Relaxed structures: P213 RuSi(110) on Fd-3m Si(110)

2 cells of RuSi(110) on 3 of Si(110), with [1-10] along [1-1-2]; the film is strained by +0.1% and +0.1% in the plane and +0.1% along its normal. The learned potential PET-MAD placed the film on the substrate, for up to three pairs of terminations. DFT then relaxed up to 6 Å on each side of the interface, with the rest of the substrate held and the rest of the film rigid, and the same atoms of each slab alone.

The strained slab of P213 RuSi(110) alone (56 Ru and 56 Si atoms), relaxed in r2SCAN+rVV10:
112
Lattice="3.8403 5.431 0 -7.6806 5.431 0 0 0 35.84" pbc="T T F"
Si 1.65 4.503 6.652
Si -2.19 7.218 6.652
Ru 0.135 6.382 7.198
Ru -3.705 9.097 7.198
Si -1.465 1.78 7.255
Si -5.305 4.496 7.255
Ru -3.112 3.607 7.939
Ru -6.952 6.323 7.939
Ru -0.158 3.63 8.067
Ru -3.998 6.345 8.067
Si -1.703 5.421 8.579
Si -5.544 8.136 8.579
Ru 2.161 5.132 8.887
Ru -1.679 7.848 8.887
Si 0.558 7.155 9.382
Si -3.282 9.871 9.382
Si -0.386 1.79 9.828
Si -4.226 4.506 9.828
Ru -1.743 3.723 10.437
Si 0.502 4.459 10.449
Ru -5.583 6.438 10.437
Si -3.339 7.174 10.449
Ru -1.194 6.418 11.272
Ru 1.682 6.433 11.339
Ru -5.034 9.134 11.272
Ru -2.158 9.149 11.338
Ru 0.222 2.411 12.107
Si -3.626 2.751 12.103
Ru -3.618 5.127 12.107
Si -7.466 5.466 12.103
Si -1.355 4.502 12.681
Si -5.196 7.218 12.681
Si 1.523 4.499 13.19
Si -2.317 7.214 13.19
Si -1.417 1.795 13.765
Si -5.257 4.51 13.765
Ru 0.182 6.428 13.761
Ru -3.658 9.144 13.761
Ru -3.124 3.715 14.565
Ru -0.243 3.714 14.632
Ru -6.965 6.431 14.565
Ru -4.083 6.429 14.632
Ru 2.142 5.127 15.433
Si -1.705 5.466 15.429
Ru -1.698 7.842 15.433
Si -5.546 8.182 15.429
Si 0.565 7.218 16.007
Si -3.276 9.933 16.007
Si -0.397 1.783 16.516
Si -4.237 4.499 16.516
Ru -1.738 3.713 17.088
Si 0.503 4.51 17.091
Ru -5.578 6.428 17.088
Si -3.337 7.226 17.091
Ru -1.204 6.431 17.891
Ru -5.045 9.146 17.891
Ru 1.677 6.429 17.958
Ru -2.163 9.145 17.958
Ru 0.222 2.411 18.759
Si -3.626 2.751 18.755
Ru -3.618 5.127 18.759
Si -7.466 5.466 18.755
Si -1.355 4.502 19.333
Si -5.196 7.218 19.333
Si 1.523 4.499 19.842
Si -2.317 7.214 19.842
Si -1.417 1.795 20.418
Si -5.257 4.51 20.418
Ru 0.182 6.428 20.414
Ru -3.658 9.144 20.414
Ru -3.124 3.715 21.217
Ru -6.965 6.431 21.217
Ru -0.243 3.714 21.284
Ru -4.083 6.429 21.284
Ru 2.142 5.127 22.085
Si -1.705 5.466 22.081
Ru -1.698 7.842 22.085
Si -5.546 8.182 22.081
Si 0.565 7.218 22.66
Si -3.276 9.933 22.66
Si -0.397 1.783 23.168
Si -4.237 4.499 23.168
Ru -1.738 3.713 23.74
Si 0.503 4.51 23.744
Ru -5.578 6.428 23.74
Si -3.337 7.226 23.744
Ru -1.193 6.423 24.513
Ru -5.033 9.139 24.513
Ru 1.693 6.432 24.593
Ru -2.148 9.147 24.593
Ru 0.208 2.427 25.406
Si -3.578 2.773 25.404
Ru -3.632 5.143 25.406
Si -7.419 5.489 25.404
Si -1.361 4.458 25.994
Si -5.201 7.173 25.994
Si 1.583 4.548 26.447
Si -2.257 7.263 26.447
Ru 0.163 6.391 26.968
Ru -3.678 9.106 26.968
Si -1.362 1.823 27.249
Si -5.202 4.538 27.249
Ru -3.016 3.656 27.787
Ru -6.856 6.371 27.787
Ru -0.113 3.756 27.917
Ru -3.954 6.471 27.917
Si -1.701 5.542 28.505
Si -5.541 8.258 28.505
Ru 2.172 5.243 28.656
Ru -1.668 7.959 28.656
Si 0.576 7.104 29.176
Si -3.265 9.82 29.176
